Relaxed structures from a DFT study of an O vacancy near the interface of amorphous SiO2 on amorphous InGaZnO4

They can include metastable forms and reference structures, such as a clean host or a free molecule. Learned potentials proposed many of the starting structures, and made any amorphous part.

A reaction's end (Ga20HIn20O149Si35Zn20, charge +1), relaxed in r2SCAN:
245
Lattice="11 0 0 0 11 0 0 0 26.3236" pbc="T T T"
Si 9.319 10.103 0.105
O 4.749 10.308 0.087
O 7.626 9.987 0.192
O 9.771 0.572 0.446
O 6.727 1.909 0.427
O 1.56 7.5 0.528
Zn 8.847 2.168 0.6
O 4.649 3.77 0.585
Zn 0.465 5.81 0.561
Ga 6.282 0.173 0.747
O 2.167 2.533 0.744
O 2.099 10.441 0.846
In 5.407 5.818 0.921
O 9.562 6.057 0.983
O 6.641 7.492 1.151
O 10.012 9.066 1.177
In 8.634 7.594 1.888
Ga 0.927 8.764 1.893
Zn 3.023 3.899 1.986
In 1.923 1.04 2.214
O 9.064 3.287 2.154
O 1.091 4.779 2.188
O 6.059 10.809 2.516
O 4.314 5.441 2.689
Zn 4.633 9.404 2.713
Ga 10.704 3.665 2.839
O 2.728 8.485 2.847
O 10.974 7.538 3.105
O 5.995 2.872 3.175
O 0.734 10.268 3.188
O 0.468 2.068 3.319
Zn 7.861 2.565 3.435
O 3.526 10.959 3.369
O 3.16 2.552 3.463
O 8.147 8.558 3.661
Ga 5.572 4.546 3.791
Zn 3.681 7.017 3.757
Zn 7.459 10.331 3.836
O 7.03 5.67 3.919
Zn 0.837 5.967 3.859
In 5.059 1.233 4.053
O 8.55 0.91 4.181
Ga 2.268 9.857 4.162
O 5.136 8.259 4.298
O 10.358 4.624 4.453
In 10.636 0.65 4.618
In 9.95 8.241 4.789
Zn 6.848 7.445 4.861
O 2.414 6.196 4.974
Ga 2.544 2.212 5.18
O 6.25 10.918 5.311
O 1.708 0.571 5.448
O 4.786 4.603 5.45
In 8.402 4.974 5.396
O 7.307 3.192 5.573
O 2.626 9.064 5.742
O 10.081 10.004 5.781
O 8.606 6.988 5.884
O 4.215 1.832 5.969
Zn 5.088 9.368 5.985
O 0.199 7.169 6.146
O 10.144 1.944 6.234
O 1.843 3.594 6.214
Zn 10.886 3.741 6.206
In 7.959 1.25 6.306
Ga 3.156 4.979 6.279
Ga 1.938 7.553 6.525
Ga 5.649 3.537 6.762
O 6.204 7.978 6.988
O 9.525 4.816 7.293
In 2.082 10.548 7.304
O 3.079 6.426 7.467
Ga 9.971 6.711 7.484
O 6.184 1.878 7.592
O 4.263 10.154 7.6
Ga 4.595 0.971 7.742
O 6.618 4.92 7.68
Zn 9.931 9.983 7.712
O 3.991 3.988 7.812
O 7.918 10.693 7.864
Ga 7.457 8.843 8.022
Zn 5.433 6.49 8.149
Zn 10.53 1.796 8.223
O 1.655 8.672 8.239
O 9.206 8.233 8.285
O 0.351 0.061 8.402
O 2.85 1.324 8.441
O 8.634 2.231 8.355
Ga 2.539 3.146 8.544
Ga 7.983 3.986 8.597
O 0.347 6.246 8.784
O 0.707 3.316 8.866
Ga 7.132 1.198 9.231
In 2.251 7.001 9.431
O 4.385 7.465 9.545
Ga 10.746 4.744 9.613
O 5.19 0.616 9.68
O 6.845 8.878 9.769
In 4.806 9.51 9.795
O 6.858 3.063 9.908
O 8.908 4.975 9.883
Zn 0.962 9.655 9.948
O 3.335 3.232 10.364
Zn 5.213 3.788 10.533
O 6.072 5.661 10.686
O 2.898 10.105 10.732
O 7.798 0.54 10.841
In 3.245 1.129 10.814
O 10.366 10.304 10.807
H 3.147 5.875 10.859
In 8.432 9.486 11.006
O 1.382 8.041 11.126
O 9.775 2.527 11.345
O 0.444 4.973 11.325
Ga 7.864 5.746 11.257
Ga 4.665 6.647 11.371
Zn 1.951 3.788 11.596
Ga 10.595 0.917 11.706
O 8.844 7.252 11.693
O 1.315 1.725 11.793
In 7.756 2.453 11.792
O 4.757 8.435 12.036
O 5.657 2.54 12.23
In 0.208 6.882 12.387
Zn 10.281 3.915 12.607
O 7.753 4.478 12.612
In 2.696 8.959 12.725
O 3.561 1.134 12.955
O 4.517 5.567 13.038
O 7.617 9.439 12.957
O 9.931 0.104 13.308
Si 5.065 1.531 13.435
O 2.201 6.828 13.384
O 5.897 0.134 13.493
O 2.355 4.097 13.46
Ga 5.758 9.162 13.511
Zn 8.532 7.824 13.614
O 10.433 8.437 13.608
O 10.213 5.554 13.673
O 1.366 10.278 13.702
Zn 7.886 0.16 13.822
In 6.046 4.188 13.919
Si 3.065 5.522 13.871
In 1.827 1.918 13.96
O 8.171 2.058 14.024
O 10.804 2.685 14.059
Si 10.823 9.944 14.061
O 6.56 7.665 14.377
O 4.064 9.226 14.472
O 5.134 2.501 14.694
Si 9.447 2.537 14.948
Si 9.738 5.458 15.216
O 8.626 6.66 15.411
O 9.061 4.021 15.497
O 3.401 5.578 15.453
O 6.368 5.252 15.572
Si 6.96 6.71 15.633
O 10.334 10.054 15.62
O 2.092 1.997 15.929
Si 4.046 9.69 16.05
O 9.734 1.558 16.194
O 0.009 5.677 16.156
O 5.384 10.589 16.205
O 7.885 10.785 16.403
O 2.73 10.51 16.466
Si 9.495 0.014 16.614
O 4.391 3.712 17.04
Si 3.572 5.081 16.991
O 6.625 7.4 17.044
Si 2.451 0.992 17.113
O 4.209 8.461 17.068
Si 6.495 0.174 17.206
O 6.295 1.769 17.378
O 2.077 4.909 17.615
Si 0.569 5.487 17.652
Si 4.947 2.508 17.936
O 4.422 6.1 17.931
Si 5.226 7.491 17.868
O 3.771 1.397 17.981
O 9.91 10.745 18.137
O 1.242 0.923 18.18
O 0.565 6.977 18.289
O 10.577 4.523 18.497
O 6.447 10.493 18.674
Si 10.902 0.691 19.023
O 10.057 2.047 19.277
O 5.698 8.063 19.317
O 5.337 3.074 19.409
O 2.593 8.089 19.604
Si 1.15 7.361 19.733
Si 10.328 3.553 19.77
Si 5.845 9.596 19.878
O 4.321 9.968 20.301
O 0.261 0.002 20.426
O 3.108 3.975 20.433
O 0.157 8.371 20.511
O 1.339 6.001 20.572
O 0.644 3.488 20.693
Si 4.692 3.839 20.665
O 9.102 4.096 20.703
O 5.236 5.36 20.85
Si 3.322 8.827 20.858
Si 1.767 4.546 21.101
O 6.704 9.777 21.227
Si 0.596 9.712 21.325
O 4.053 7.672 21.747
O 2.169 9.582 21.703
O 4.965 3.014 22.027
Si 5.009 6.406 22.064
Si 8.821 3.957 22.292
O 6.482 6.945 22.41
O 7.54 3.023 22.557
O 1.923 4.698 22.697
O 10.815 9.826 22.712
Si 6.736 10.36 22.762
O 6.056 0.826 22.866
O 8.895 8.036 22.853
Si 6.101 2.424 23.005
O 10.164 3.42 23.011
O 8.54 5.404 23.037
O 8.316 10.601 23.08
Si 7.848 6.878 23.226
O 4.371 5.569 23.329
Si 9.422 9.479 23.407
O 6.075 9.358 23.826
Si 2.922 5.064 23.898
O 5.765 2.875 24.532
Si 10.575 3.441 24.582
O 2.359 6.356 24.724
O 0.744 2.357 24.838
O 2.975 3.71 24.805
O 7.566 6.926 24.835
O 9.685 9.443 24.994
O 2.827 9.102 25.093
O 2.99 0.932 25.16
O 10.91 4.935 25.172
O 9.136 3.177 25.328
Si 2.251 2.385 25.448
In 8.709 5.273 25.632
In 6.186 8.468 25.634
Si 2.754 7.584 25.709
Si 3.15 10.483 25.921
Si 5.949 3.221 26.1
O 4.309 7.291 26.182
O 6.88 4.56 26.317

A reaction's end (Ga20HIn20O149Si35Zn20, charge +1), relaxed in r2SCAN:
245
Lattice="11 0 0 0 11 0 0 0 26.3236" pbc="T T T"
Si 9.318 10.11 0.096
O 4.738 10.306 0.092
O 7.625 9.995 0.181
O 9.771 0.58 0.432
O 6.73 1.917 0.42
Zn 0.473 5.81 0.539
O 1.563 7.501 0.516
Zn 8.844 2.171 0.611
O 4.65 3.773 0.586
Ga 6.277 0.182 0.723
O 2.181 2.522 0.745
O 2.084 10.438 0.834
In 5.414 5.821 0.91
O 9.572 6.054 0.976
O 6.667 7.481 1.139
O 10.017 9.076 1.165
In 8.659 7.593 1.89
Ga 0.927 8.776 1.875
Zn 3.018 3.91 1.98
In 1.917 1.037 2.21
O 9.062 3.307 2.151
O 1.087 4.774 2.159
O 6.046 10.832 2.49
O 4.314 5.457 2.671
Zn 4.611 9.431 2.669
Ga 10.708 3.667 2.831
O 2.705 8.503 2.829
O 5.992 2.9 3.147
O 10.951 7.54 3.075
O 0.725 10.272 3.19
O 0.47 2.072 3.31
Zn 7.857 2.583 3.429
O 3.51 10.972 3.366
O 3.147 2.575 3.47
Zn 3.669 7.043 3.733
O 8.163 8.573 3.653
Ga 5.57 4.57 3.769
Zn 0.821 5.976 3.821
Zn 7.462 10.343 3.789
O 7.022 5.698 3.915
In 5.051 1.259 4.014
O 8.565 0.917 4.14
O 5.12 8.291 4.24
Ga 2.259 9.854 4.166
O 10.386 4.612 4.462
In 10.643 0.657 4.61
Zn 6.854 7.485 4.83
In 9.983 8.253 4.783
O 2.401 6.163 4.888
Ga 2.544 2.212 5.185
O 6.253 10.951 5.251
O 4.779 4.594 5.435
In 8.416 4.992 5.363
O 1.712 0.578 5.452
O 7.328 3.2 5.524
O 2.601 9.057 5.747
O 10.074 10.017 5.768
O 4.229 1.882 5.941
O 8.655 6.993 5.864
Zn 5.079 9.43 5.916
O 10.152 1.942 6.233
Zn 10.893 3.74 6.24
Ga 3.139 5.014 6.169
O 0.243 7.191 6.159
In 7.969 1.244 6.252
O 1.894 3.59 6.306
Ga 5.671 3.523 6.707
Ga 1.953 7.585 6.652
O 6.244 8.034 6.837
O 9.499 4.816 7.271
In 2.083 10.534 7.318
O 3.205 6.405 7.38
O 6.2 1.85 7.505
Ga 9.975 6.721 7.464
O 4.268 10.203 7.54
O 6.605 4.949 7.607
Ga 4.561 1.025 7.709
Zn 9.918 9.981 7.693
O 7.92 10.704 7.808
O 4.113 3.927 7.947
Zn 5.334 6.568 7.879
Ga 7.446 8.851 7.968
Zn 10.507 1.767 8.236
O 9.189 8.241 8.27
O 1.755 8.618 8.306
O 0.344 0.025 8.401
O 2.809 1.35 8.381
O 8.62 2.245 8.351
Ga 2.479 3.171 8.495
Ga 7.986 4.019 8.521
O 0.64 3.324 8.832
O 0.324 6.255 8.765
Ga 7.105 1.187 9.13
O 4.501 7.553 9.372
O 5.156 0.68 9.628
Ga 10.715 4.765 9.61
In 2.292 6.846 9.584
O 6.841 8.936 9.706
In 4.783 9.581 9.741
O 6.727 3.114 9.775
Zn 5.057 4.066 9.834
O 8.867 4.951 9.87
Zn 0.975 9.637 9.955
O 3.248 3.272 10.342
O 2.889 10.17 10.721
O 7.736 0.56 10.764
In 3.249 1.194 10.815
O 6.063 5.657 10.764
O 10.357 10.313 10.809
In 8.433 9.5 10.915
Ga 4.636 6.763 11.138
O 1.334 8.096 11.187
Ga 7.858 5.718 11.284
O 9.72 2.482 11.363
O 0.343 4.968 11.351
In 7.661 2.526 11.556
Zn 1.868 3.807 11.584
Ga 10.588 0.917 11.711
O 8.861 7.216 11.703
O 1.296 1.732 11.815
O 4.735 8.483 11.973
In 0.133 6.904 12.382
O 5.805 2.625 12.498
Zn 10.1 3.937 12.62
O 7.976 4.395 12.619
In 2.667 8.969 12.711
H 4.762 4.822 12.772
O 7.611 9.444 12.844
O 3.597 1.231 12.956
O 4.34 5.676 12.952
O 9.914 0.139 13.337
O 5.905 0.106 13.448
Ga 5.749 9.176 13.437
Si 5.095 1.521 13.513
O 2.322 4.098 13.46
O 2.102 6.858 13.452
Zn 8.509 7.867 13.588
O 10.393 8.468 13.64
Zn 7.894 0.186 13.657
O 10.252 5.569 13.739
O 1.347 10.314 13.707
Si 2.926 5.541 13.914
In 1.82 1.916 13.951
O 10.805 2.721 14.088
Si 10.81 9.968 14.083
O 8.185 2.03 14.234
In 6.73 3.62 14.394
O 6.58 7.735 14.355
O 4.068 9.246 14.441
O 5.204 2.291 14.903
Si 9.539 2.515 15.051
Si 9.725 5.476 15.246
O 6.253 5.273 15.367
O 8.571 6.625 15.423
O 9.009 4.017 15.515
O 3.334 5.584 15.472
Si 6.904 6.699 15.56
O 10.355 10.081 15.649
O 2.088 2.029 15.923
Si 4.066 9.705 16.02
O 10.968 5.649 16.219
O 5.427 10.564 16.215
O 9.835 1.571 16.309
O 2.76 10.547 16.427
O 7.927 10.813 16.488
Si 9.533 0.012 16.677
O 4.423 3.741 17.049
Si 3.536 5.072 17.003
O 6.549 7.313 16.999
O 4.178 8.465 17.036
Si 2.465 1.014 17.093
Si 6.511 0.183 17.228
O 6.321 1.787 17.398
O 2.051 4.852 17.636
Si 0.556 5.458 17.7
Si 5.176 7.488 17.846
Si 4.958 2.518 17.937
O 4.344 6.116 17.948
O 3.784 1.412 17.967
O 1.27 0.931 18.176
O 9.969 10.703 18.189
O 0.572 6.954 18.318
O 10.559 4.499 18.538
O 6.427 10.524 18.703
Si 10.954 0.675 19.049
O 10.081 2.014 19.313
O 5.686 8.073 19.277
O 5.34 3.071 19.416
O 2.595 8.078 19.629
Si 10.329 3.521 19.806
Si 1.15 7.354 19.759
Si 5.833 9.591 19.878
O 4.313 9.955 20.324
O 0.354 0.005 20.448
O 3.108 3.984 20.428
O 0.162 8.375 20.529
O 1.328 5.996 20.603
O 0.649 3.477 20.724
Si 4.69 3.832 20.67
O 9.09 4.058 20.721
O 5.251 5.344 20.86
Si 3.33 8.805 20.886
Si 1.772 4.54 21.116
O 6.698 9.744 21.227
Si 0.622 9.705 21.351
O 4.073 7.649 21.758
O 2.183 9.537 21.757
O 4.947 2.998 22.029
Si 5.029 6.387 22.076
Si 8.812 3.937 22.31
O 6.502 6.934 22.408
O 7.521 3.019 22.579
O 1.943 4.683 22.708
O 10.815 9.842 22.719
O 6.047 0.81 22.848
O 8.913 8.03 22.842
Si 6.728 10.344 22.755
Si 6.083 2.406 23.006
O 10.155 3.391 23.019
O 8.554 5.393 23.041
O 8.308 10.591 23.069
Si 7.868 6.872 23.223
O 4.394 5.552 23.344
Si 9.421 9.478 23.401
O 6.069 9.351 23.827
Si 2.94 5.055 23.907
O 5.735 2.843 24.533
Si 10.577 3.434 24.587
O 2.375 6.35 24.722
O 0.748 2.353 24.844
O 2.983 3.703 24.815
O 7.587 6.93 24.83
O 9.678 9.442 24.988
O 2.827 9.1 25.083
O 2.99 0.926 25.15
O 10.916 4.934 25.155
O 9.142 3.179 25.34
Si 2.256 2.377 25.449
In 8.713 5.272 25.632
In 6.204 8.461 25.633
Si 2.761 7.584 25.703
Si 3.143 10.479 25.914
Si 5.94 3.22 26.091
O 4.316 7.3 26.182
O 6.871 4.563 26.28

A reaction's end (Ga20HIn20O149Si35Zn20, charge +1), relaxed in r2SCAN:
245
Lattice="11 0 0 0 11 0 0 0 26.3236" pbc="T T T"
Si 9.325 10.089 0.115
O 4.756 10.282 0.077
O 7.633 9.963 0.199
O 6.728 1.884 0.42
O 9.772 0.555 0.474
O 1.558 7.473 0.519
Zn 8.842 2.152 0.605
O 4.656 3.742 0.579
Zn 0.453 5.785 0.579
Ga 6.285 0.148 0.745
O 2.172 2.505 0.737
O 2.101 10.418 0.821
In 5.41 5.79 0.918
O 9.545 6.024 0.987
O 6.626 7.477 1.16
O 10.015 9.038 1.176
In 8.623 7.581 1.866
Ga 0.929 8.73 1.884
Zn 3.01 3.874 1.974
In 1.899 1.005 2.199
O 9.047 3.233 2.191
O 1.067 4.734 2.198
O 6.059 10.774 2.512
O 4.31 5.399 2.682
Zn 4.631 9.367 2.705
O 2.743 8.453 2.83
Ga 10.693 3.614 2.861
O 10.991 7.488 3.088
O 0.744 10.245 3.147
O 6 2.821 3.189
O 0.458 2.021 3.337
O 3.515 10.934 3.335
O 3.149 2.549 3.463
Zn 7.86 2.471 3.461
Zn 3.68 6.981 3.737
O 8.159 8.534 3.659
Ga 5.546 4.492 3.793
O 7.011 5.605 3.917
Zn 0.818 5.91 3.879
Zn 7.408 10.275 3.876
In 5.042 1.186 4.037
Ga 2.261 9.83 4.141
O 8.549 0.822 4.244
O 5.145 8.208 4.292
O 10.369 4.534 4.503
In 10.642 0.608 4.65
Zn 6.84 7.389 4.843
In 9.952 8.176 4.769
O 2.425 6.147 4.952
Ga 2.563 2.212 5.179
O 6.171 10.861 5.315
O 1.742 0.571 5.413
In 8.398 4.926 5.374
O 4.762 4.564 5.464
O 7.284 3.141 5.605
O 2.657 9.02 5.709
O 10.507 9.85 5.766
O 8.571 6.956 5.854
O 4.249 1.858 5.952
Zn 5.038 9.281 6.006
O 0.171 7.004 6.092
O 10.113 1.868 6.305
O 1.883 3.553 6.322
Zn 10.871 3.66 6.3
Ga 3.17 4.991 6.307
In 7.927 1.222 6.358
Ga 1.883 7.52 6.456
Ga 5.645 3.496 6.75
O 6.186 7.928 7.046
In 1.999 10.509 7.25
O 9.456 4.771 7.288
O 2.96 6.393 7.47
Ga 9.963 6.636 7.481
O 6.139 1.81 7.63
Zn 10.029 9.832 7.649
O 4.237 10.098 7.627
O 8.143 10.537 7.575
Ga 4.527 0.922 7.688
O 6.603 4.895 7.675
O 4.025 3.923 7.927
Ga 7.501 8.844 7.941
O 1.513 8.653 8.132
O 2.776 1.258 8.28
Zn 10.373 1.676 8.325
O 9.203 8.128 8.295
Ga 2.402 3.046 8.411
Zn 5.72 6.567 8.43
O 0.319 0.013 8.459
O 8.508 2.226 8.457
Ga 7.98 4.025 8.597
O 0.577 3.245 8.787
O 0.326 6.168 8.775
In 2.16 7.064 9.344
Ga 6.873 1.434 9.388
O 4.229 7.483 9.627
O 5.068 0.665 9.71
Ga 10.766 4.676 9.652
O 6.827 9.068 9.664
In 4.752 9.527 9.787
O 6.646 3.277 9.927
Zn 4.877 4.048 9.884
O 8.945 4.918 9.921
Zn 0.923 9.726 9.991
O 3.13 3.104 10.249
O 6.364 6.202 10.414
H 3.896 5.348 10.614
O 2.843 10.123 10.746
O 7.7 0.699 10.86
In 3.236 1.129 10.899
In 8.377 9.645 10.941
O 10.326 10.39 10.868
O 1.377 8.033 11.073
Ga 7.976 5.875 11.226
O 0.527 4.987 11.319
O 9.757 2.582 11.41
Ga 4.83 6.671 11.35
Zn 2.003 3.773 11.622
O 9.008 7.328 11.682
Ga 10.576 0.974 11.81
In 7.713 2.654 11.803
O 1.301 1.737 11.898
O 4.787 8.492 12.027
O 5.682 2.521 12.328
In 0.162 6.931 12.354
Zn 10.414 3.919 12.647
O 7.625 4.65 12.571
In 2.716 8.961 12.733
O 7.621 9.498 12.88
O 3.585 1.106 13.013
O 4.558 5.695 13.031
O 2.202 6.861 13.337
O 9.938 0.127 13.392
Si 5.086 1.534 13.511
O 2.436 4.133 13.452
Ga 5.771 9.203 13.517
O 5.92 0.138 13.613
Zn 8.554 7.915 13.585
O 10.23 5.559 13.661
O 10.461 8.452 13.676
O 1.383 10.281 13.715
Zn 7.903 0.23 13.778
Si 3.096 5.588 13.85
In 5.969 4.203 13.903
In 1.868 1.925 14.022
O 8.197 2.133 14.012
O 10.842 2.704 14.116
Si 10.85 9.959 14.12
O 6.623 7.731 14.354
O 4.072 9.223 14.489
O 5.081 2.52 14.763
Si 9.458 2.574 14.973
Si 9.752 5.492 15.21
O 3.425 5.62 15.436
O 8.644 6.689 15.403
O 9.084 4.059 15.52
O 6.368 5.295 15.525
Si 6.982 6.742 15.603
O 10.386 10.083 15.682
O 2.073 2.03 15.99
O 0.028 5.722 16.146
Si 4.048 9.699 16.064
O 9.714 1.583 16.216
O 5.388 10.585 16.244
O 7.897 10.785 16.422
O 2.739 10.54 16.466
Si 9.502 0.037 16.642
O 4.398 3.733 17.041
Si 3.588 5.107 16.977
O 6.623 7.433 17.011
Si 2.46 1.006 17.149
O 4.191 8.47 17.085
Si 6.51 0.182 17.223
O 6.308 1.78 17.377
O 2.092 4.941 17.595
Si 0.584 5.517 17.641
Si 4.963 2.528 17.93
O 4.444 6.112 17.924
Si 5.237 7.509 17.858
O 3.786 1.416 18.001
O 1.263 0.909 18.228
O 9.906 10.773 18.17
O 0.583 7 18.295
O 10.594 4.55 18.489
O 6.473 10.517 18.698
Si 10.905 0.708 19.053
O 10.069 2.075 19.28
O 5.721 8.074 19.305
O 5.364 3.097 19.401
O 2.615 8.104 19.613
Si 1.171 7.378 19.738
Si 10.342 3.582 19.763
Si 5.87 9.6 19.883
O 4.348 9.974 20.316
O 3.125 3.983 20.419
O 0.245 0.025 20.466
O 0.178 8.389 20.515
O 1.363 6.018 20.578
O 0.658 3.507 20.685
Si 4.709 3.85 20.656
O 9.121 4.126 20.706
O 5.244 5.372 20.851
Si 3.341 8.84 20.869
Si 1.788 4.557 21.092
O 6.73 9.759 21.235
Si 0.611 9.726 21.338
O 2.188 9.605 21.705
O 4.066 7.681 21.761
O 4.979 3.019 22.016
Si 5.018 6.41 22.071
Si 8.834 3.962 22.291
O 6.494 6.943 22.419
O 7.552 3.026 22.545
O 1.942 4.685 22.69
O 10.839 9.811 22.734
O 6.074 0.823 22.846
Si 6.755 10.356 22.763
O 8.909 8.032 22.866
Si 6.115 2.42 22.99
O 10.172 3.413 23.012
O 8.55 5.399 23.059
O 8.335 10.599 23.084
Si 7.857 6.878 23.238
O 4.384 5.564 23.333
Si 9.439 9.476 23.416
O 6.092 9.362 23.833
Si 2.936 5.048 23.895
O 5.778 2.86 24.521
Si 10.583 3.421 24.583
O 2.362 6.334 24.718
O 0.754 2.336 24.831
O 2.986 3.69 24.8
O 7.57 6.923 24.847
O 9.698 9.442 25.003
O 3.005 0.913 25.146
O 2.839 9.075 25.082
O 10.915 4.913 25.18
O 9.146 3.151 25.331
Si 2.262 2.362 25.438
In 8.712 5.253 25.617
In 6.176 8.453 25.635
Si 2.755 7.56 25.703
Si 3.157 10.461 25.906
Si 5.954 3.198 26.091
O 4.309 7.264 26.183
O 6.887 4.537 26.313

A reaction's end (Ga20HIn20O149Si35Zn20, charge +1), relaxed in r2SCAN:
245
Lattice="11 0 0 0 11 0 0 0 26.3236" pbc="T T T"
Si 9.334 10.107 0.112
O 4.748 10.293 0.095
O 7.64 9.98 0.189
O 6.733 1.902 0.419
O 9.775 0.568 0.503
O 1.557 7.478 0.52
Zn 8.848 2.17 0.613
O 4.655 3.754 0.583
Zn 0.453 5.789 0.581
Ga 6.291 0.165 0.734
O 2.166 2.512 0.741
O 2.093 10.425 0.827
In 5.407 5.808 0.909
O 9.546 6.03 0.986
O 6.63 7.491 1.156
O 10.02 9.043 1.164
In 8.629 7.589 1.867
Ga 0.926 8.736 1.885
Zn 3.013 3.882 1.974
In 1.896 1.008 2.201
O 9.068 3.246 2.203
O 1.074 4.742 2.203
O 6.056 10.803 2.503
O 4.308 5.42 2.675
Zn 4.616 9.392 2.67
O 2.72 8.466 2.832
Ga 10.713 3.619 2.878
O 10.977 7.488 3.08
O 6.014 2.846 3.179
O 0.732 10.245 3.168
O 3.507 10.941 3.346
O 0.484 2.031 3.368
Zn 7.869 2.487 3.464
O 3.159 2.552 3.465
Zn 3.675 7.005 3.735
O 8.168 8.553 3.654
Ga 5.561 4.52 3.764
Zn 7.424 10.299 3.843
O 7.017 5.641 3.902
Zn 0.816 5.925 3.885
In 5.039 1.213 4.019
O 8.556 0.843 4.238
O 5.137 8.246 4.25
Ga 2.256 9.833 4.157
O 10.39 4.535 4.524
In 10.641 0.611 4.662
Zn 6.847 7.43 4.825
In 9.975 8.19 4.769
O 2.423 6.147 4.944
Ga 2.548 2.183 5.173
In 8.421 4.948 5.335
O 6.202 10.906 5.294
O 1.733 0.546 5.442
O 4.779 4.575 5.439
O 7.307 3.166 5.598
O 2.652 9.018 5.724
O 8.609 6.963 5.838
O 10.394 9.879 5.789
O 4.239 1.85 5.944
Zn 5.045 9.361 5.948
O 0.223 7.048 6.112
Ga 3.152 4.956 6.229
O 10.101 1.849 6.324
O 1.867 3.546 6.297
In 7.922 1.21 6.358
Zn 10.845 3.646 6.352
Ga 1.94 7.521 6.548
Ga 5.673 3.501 6.706
O 6.183 7.962 6.911
O 9.41 4.79 7.289
In 2.027 10.479 7.293
O 3.191 6.391 7.417
Ga 9.989 6.641 7.47
O 6.146 1.853 7.616
O 4.257 10.13 7.604
Ga 4.529 0.957 7.71
O 6.507 4.924 7.72
Zn 9.952 9.86 7.673
O 8.038 10.545 7.681
O 4.009 3.875 7.883
Ga 7.466 8.783 7.944
Zn 5.232 6.554 7.951
O 1.659 8.575 8.206
O 2.764 1.272 8.317
O 9.188 8.119 8.282
Zn 10.371 1.648 8.353
O 8.516 2.254 8.445
Ga 2.367 3.062 8.411
O 0.319 10.963 8.447
Ga 7.977 4.081 8.594
O 0.539 3.252 8.729
O 0.388 6.13 8.703
Ga 6.938 1.422 9.364
In 2.232 6.943 9.489
O 4.353 7.48 9.549
O 5.099 0.701 9.678
Zn 4.923 3.762 9.704
Ga 10.793 4.689 9.662
O 6.826 8.898 9.712
In 4.735 9.565 9.789
O 6.717 3.295 9.943
O 8.961 4.958 9.937
Zn 0.931 9.681 9.998
O 3.138 3.193 10.248
H 6.613 7.365 10.316
O 2.847 10.157 10.692
O 7.72 0.672 10.842
O 6.457 6.476 10.757
O 10.314 10.353 10.84
In 3.104 1.193 10.889
In 8.386 9.631 10.951
O 1.369 8.076 11.128
Zn 2.606 4.75 11.338
O 0.609 5.032 11.285
O 9.804 2.551 11.411
Ga 8.107 5.823 11.378
Ga 4.651 6.69 11.386
O 9.073 7.332 11.724
Ga 10.571 0.908 11.829
In 7.785 2.617 11.848
O 1.271 1.604 11.918
O 4.724 8.526 12.02
O 5.744 2.495 12.329
In 0.181 6.942 12.412
Zn 10.784 3.817 12.581
O 7.61 4.6 12.614
In 2.696 9.013 12.744
O 7.588 9.465 12.862
O 3.615 1.079 12.957
O 4.572 5.713 13.092
O 2.441 4.221 13.305
O 9.909 0.054 13.401
O 2.211 6.906 13.407
Si 5.102 1.509 13.482
Ga 5.75 9.183 13.521
O 5.931 0.118 13.64
O 10.272 5.479 13.623
Zn 8.552 7.933 13.62
Zn 7.902 0.18 13.83
O 10.455 8.417 13.762
O 1.375 10.247 13.761
In 1.954 2.046 13.927
In 5.959 4.175 13.919
Si 3.091 5.62 13.897
O 8.223 2.089 14.014
O 10.883 2.667 14.123
Si 10.851 9.933 14.167
O 6.617 7.735 14.388
O 4.072 9.223 14.502
O 5.025 2.503 14.733
Si 9.487 2.555 14.956
Si 9.772 5.452 15.164
O 8.647 6.642 15.357
O 9.096 4.032 15.503
O 6.354 5.277 15.535
O 3.395 5.592 15.476
Si 6.988 6.715 15.607
O 10.389 10.079 15.725
O 2.146 2.028 15.909
O 0.032 5.699 16.127
Si 4.051 9.695 16.075
O 9.726 1.583 16.219
O 5.384 10.589 16.26
O 7.897 10.794 16.428
O 2.738 10.522 16.491
Si 9.502 0.046 16.663
Si 3.579 5.099 17.019
O 6.652 7.388 17.032
Si 2.462 1.02 17.099
O 4.398 3.732 17.061
O 4.221 8.454 17.08
Si 6.509 0.186 17.231
O 6.301 1.782 17.386
O 2.079 4.938 17.631
Si 0.569 5.519 17.632
Si 4.952 2.518 17.943
Si 5.258 7.494 17.864
O 3.768 1.416 17.997
O 4.443 6.109 17.952
O 1.225 0.977 18.142
O 9.891 10.793 18.198
O 0.571 7.006 18.277
O 10.573 4.564 18.488
O 6.476 10.523 18.708
Si 10.918 0.741 19.035
O 10.065 2.091 19.3
O 5.737 8.072 19.31
O 5.346 3.08 19.419
O 2.607 8.104 19.601
Si 1.152 7.396 19.719
Si 10.336 3.602 19.767
Si 5.871 9.599 19.886
O 4.346 9.964 20.315
O 0.33 0.061 20.431
O 3.128 4.047 20.418
O 0.165 8.428 20.48
O 1.325 6.051 20.588
O 0.66 3.533 20.681
Si 4.705 3.859 20.664
O 9.117 4.146 20.712
O 5.289 5.362 20.868
Si 3.338 8.827 20.861
Si 1.779 4.594 21.09
O 6.725 9.765 21.243
Si 0.622 9.75 21.313
O 4.066 7.663 21.745
O 2.187 9.581 21.711
O 4.947 3.022 22.028
Si 5.032 6.409 22.074
Si 8.824 3.977 22.294
O 6.496 6.966 22.436
O 7.53 3.056 22.544
O 1.939 4.706 22.689
O 10.822 9.859 22.693
O 6.067 0.838 22.843
Si 6.744 10.37 22.765
O 8.918 8.054 22.872
Si 6.099 2.435 22.99
O 10.158 3.417 23.015
O 8.554 5.417 23.067
O 8.322 10.617 23.093
Si 7.866 6.899 23.242
O 4.389 5.568 23.337
Si 9.443 9.507 23.406
O 6.074 9.386 23.841
Si 2.936 5.057 23.893
O 5.767 2.868 24.524
Si 10.578 3.428 24.583
O 2.365 6.343 24.719
O 0.748 2.342 24.832
O 2.979 3.7 24.801
O 7.584 6.946 24.852
O 9.724 9.489 24.992
O 2.833 9.087 25.085
O 3 0.922 25.152
O 10.916 4.919 25.18
O 9.143 3.161 25.337
Si 2.256 2.372 25.44
In 8.713 5.265 25.614
In 6.183 8.466 25.632
Si 2.753 7.57 25.703
Si 3.151 10.47 25.911
Si 5.952 3.212 26.09
O 4.308 7.283 26.183
O 6.882 4.554 26.304
